Relaxed surfaces of Cd3GeO5 (P4/nmm)

Miller indices refer to the conventional cell with roughly a = 6.9 Å, c = 5.2 Å. A slab's termination, or an adsorbate's site, needn't be the most stable one. Unless it was free, the lattice is the bulk crystal's, which may come from another functional.

A (101) slab (18 Cd, 6 Ge and 30 O atoms), relaxed in r2SCAN+rVV10 with the first 24 atoms held:
54
Lattice="6.8828 0 0 0 8.5779 0 0 0 26.703" pbc="T T F"
O 0.354 6.615 11.147
O 3.087 6.615 11.147
Cd 0 0.294 11.298
Cd 3.441 0.294 11.298
O 3.795 2.551 11.448
O 6.529 2.551 11.448
Cd 1.721 3.1 12.187
Ge 5.162 3.202 12.325
O 5.162 4.95 12.385
O 1.721 0.886 12.687
O 5.162 7.851 12.808
Cd 0 6.11 13.352
Cd 3.441 6.11 13.352
O 1.721 4.37 13.895
O 5.162 2.757 14.016
O 1.721 7.271 14.318
Ge 1.721 0.441 14.378
Cd 5.162 0.543 14.516
O 0.354 1.092 15.255
O 3.087 1.092 15.255
Cd 0 3.349 15.405
Cd 3.441 3.349 15.405
O 3.795 5.606 15.556
O 6.529 5.606 15.556
O 6.6 8.333 7.291
O 3.778 8.254 7.353
Cd 3.983 6.196 7.815
Cd 1.67 0.006 8.039
Ge 5.23 0.367 8.116
O 5.127 2.109 8.228
O 1.885 6.425 8.554
O 4.874 4.687 8.95
Cd 3.366 2.979 9.272
Cd 6.744 3.115 9.271
O 1.735 1.403 9.699
O 5.17 8.399 9.846
O 1.607 4.219 10.165
Ge 1.722 5.978 10.217
Cd 5.189 6.188 10.499
Cd 1.748 6.033 16.204
Ge 5.164 6.243 16.486
O 5.049 8.002 16.538
O 1.728 3.822 16.857
O 5.176 2.24 17.004
Cd 3.303 0.528 17.432
Cd 6.807 0.664 17.431
O 1.433 7.534 17.753
O 5.327 5.796 18.149
O 1.685 1.534 18.475
Ge 1.789 3.276 18.587
Cd 5.112 3.636 18.664
Cd 0.541 6.025 18.888
O 0.337 3.967 19.35
O 3.158 3.888 19.412

A (201) slab (24 Cd, 8 Ge and 40 O atoms), relaxed in r2SCAN+rVV10 with the first 32 atoms held:
72
Lattice="6.8828 0 0 0 12.337 0 0 0 26.4348" pbc="T T F"
O 3.795 8.755 11.18
O 6.529 8.755 11.18
O 5.162 11.33 11.264
Cd 1.721 9.519 11.694
Cd 0 0.409 11.789
Cd 3.441 0.409 11.789
Ge 1.721 3.493 11.789
Cd 0 6.577 11.789
Cd 3.441 6.577 11.789
Ge 5.162 9.661 11.789
Cd 5.162 3.635 11.885
O 1.721 1.824 12.314
O 0.354 4.399 12.399
O 3.087 4.399 12.399
O 1.721 7.598 12.902
O 1.721 11.286 12.881
O 5.162 9.805 13.533
O 5.162 6.117 13.554
O 3.795 0.667 14.036
O 6.529 0.667 14.036
O 5.162 3.242 14.12
Cd 1.721 1.431 14.55
Ge 5.162 1.573 14.645
Cd 0 4.657 14.645
Cd 3.441 4.657 14.645
Ge 1.721 7.741 14.645
Cd 0 10.826 14.645
Cd 3.441 10.826 14.645
Cd 5.162 7.884 14.741
O 1.721 6.073 15.17
O 0.354 8.648 15.255
O 3.087 8.648 15.255
O 1.721 1.211 7.748
O 5.162 9.762 8.217
O 5.162 7.028 8.295
O 3.73 4.459 8.413
O 6.595 4.459 8.413
O 1.721 10.304 8.595
Ge 1.721 12.052 8.713
Cd 1.721 5.328 8.822
Cd 3.476 8.579 8.8
Cd 6.848 8.579 8.8
Ge 5.162 5.399 8.861
Cd 0.019 2.337 8.98
Cd 3.423 2.337 8.98
Cd 5.162 11.628 9.057
O 0.246 0.145 9.637
O 3.196 0.145 9.637
O 1.721 7.335 9.586
O 1.721 3.403 10.057
O 5.162 1.972 10.539
O 5.162 5.581 10.665
O 1.721 11.822 15.77
O 1.721 3.093 15.896
O 5.162 1.663 16.377
O 3.687 4.921 16.798
O 6.637 4.921 16.798
O 5.162 10.068 16.849
Cd 1.721 5.775 17.378
Cd 3.46 2.729 17.455
Cd 6.864 2.729 17.455
Cd 0.035 8.824 17.634
Cd 3.407 8.824 17.634
Ge 1.721 12.004 17.573
Cd 5.162 12.075 17.612
Ge 5.162 5.351 17.722
O 5.162 7.099 17.84
O 0.288 0.607 18.022
O 3.153 0.607 18.022
O 1.721 10.375 18.14
O 1.721 7.641 18.218
O 5.162 3.855 18.687

A (100) slab (12 Cd, 4 Ge and 20 O atoms), relaxed in r2SCAN+rVV10 with the first 14 atoms held:
36
Lattice="5.1193 0 0 0 6.8828 0 0 0 28.1456" pbc="T T F"
O 1.468 0.354 12.352
Ge 2.56 1.721 12.352
O 1.468 3.087 12.352
Cd 2.388 5.162 12.352
O 4.517 5.162 12.352
O 3.652 1.721 13.719
Cd 0 0 14.073
Cd 0 3.441 14.073
O 1.468 5.162 14.427
O 0.602 1.721 15.793
Cd 2.731 1.721 15.793
O 3.652 3.795 15.793
Ge 2.56 5.162 15.793
O 3.652 6.529 15.793
O 1.714 5.049 7.229
Cd 0.364 3.594 7.803
Ge 2.602 5.248 8.713
O 3.678 6.613 8.811
O 3.622 3.787 8.89
Cd 2.807 1.694 8.982
O 0.705 1.971 9.199
O 1.489 5.218 10.11
Cd 0.087 0.069 10.48
Cd 5.049 3.563 10.778
O 3.688 1.718 11.024
O 1.431 5.159 17.121
Cd 0.071 0.122 17.367
Cd 5.033 3.51 17.666
O 3.63 1.776 18.036
O 4.414 5.412 18.947
Cd 2.312 5.136 19.164
O 1.497 0.345 19.256
O 1.441 3.171 19.335
Ge 2.518 1.807 19.433
Cd 4.755 0.153 20.343
O 3.406 1.607 20.916

A (101) slab (30 Cd, 10 Ge and 50 O atoms), relaxed in r2SCAN+rVV10 with the first 34 atoms held:
90
Lattice="6.8828 0 0 0 8.5779 0 0 0 34.9184" pbc="T T F"
O 1.721 4.37 13.895
O 5.162 2.757 14.016
O 1.721 7.271 14.318
Ge 1.721 0.441 14.378
Cd 5.162 0.543 14.516
O 0.354 1.092 15.255
O 3.087 1.092 15.255
Cd 0 3.349 15.405
Cd 3.441 3.349 15.405
O 3.795 5.606 15.556
O 6.529 5.606 15.556
Cd 1.721 6.155 16.295
Ge 5.162 6.257 16.432
O 5.162 8.006 16.493
O 1.721 3.941 16.794
O 5.162 2.328 16.916
Cd 0 0.588 17.459
Cd 3.441 0.588 17.459
O 1.721 7.425 18.003
O 5.162 5.812 18.124
O 1.721 1.748 18.426
Ge 1.721 3.496 18.486
Cd 5.162 3.598 18.624
O 0.354 4.148 19.362
O 3.087 4.148 19.362
Cd 0 6.404 19.513
Cd 3.441 6.404 19.513
O 3.795 0.083 19.664
O 6.529 0.083 19.664
Cd 1.721 0.632 20.402
Ge 5.162 0.735 20.54
O 5.162 2.483 20.6
O 1.721 6.996 20.902
O 5.162 5.383 21.023
O 6.68 0.047 7.214
O 3.848 8.323 7.297
Cd 4.011 6.296 7.848
Cd 1.739 0.068 7.995
Ge 5.268 0.49 8.074
O 5.052 2.224 8.226
O 1.893 6.473 8.51
O 4.788 4.801 9.051
Cd 3.305 2.992 9.333
Cd 6.526 3.416 9.273
O 1.935 1.225 9.819
O 5.237 8.463 9.777
O 1.526 4.23 10.073
Ge 1.726 5.996 10.167
Cd 5.187 6.316 10.62
Cd 0.145 0.395 11.087
O 0.402 6.691 11.099
O 3.054 6.55 11.167
Cd 3.502 0.326 11.306
O 6.487 2.593 11.409
O 3.744 2.651 11.525
Cd 1.66 3.129 12.166
Ge 5.154 3.245 12.347
O 5.243 4.987 12.455
O 1.698 0.908 12.692
O 5.035 7.871 12.767
Cd 0.107 6.073 13.339
Cd 3.47 6.145 13.368
Cd 0.029 3.609 21.55
Cd 3.548 3.681 21.579
O 5.14 0.267 22.226
O 1.594 1.883 22.151
O 1.802 4.766 22.463
Ge 1.713 6.509 22.572
Cd 5.101 6.625 22.752
O 0.303 7.103 23.393
O 3.045 7.16 23.509
Cd 0.06 0.849 23.612
Cd 3.586 0.781 23.831
O 3.844 3.062 23.819
O 6.496 3.204 23.752
Cd 1.746 3.437 24.298
Ge 5.168 3.757 24.751
O 4.968 5.523 24.845
O 1.796 1.29 25.141
O 5.376 8.529 25.099
Cd 3.084 6.338 25.646
Cd 6.746 6.761 25.585
O 1.346 4.952 25.867
O 5.334 3.28 26.408
O 1.611 7.529 26.692
Ge 1.827 0.685 26.844
Cd 5.181 1.108 26.923
Cd 0.57 3.457 27.07
O 0.407 1.43 27.621
O 3.238 1.128 27.705
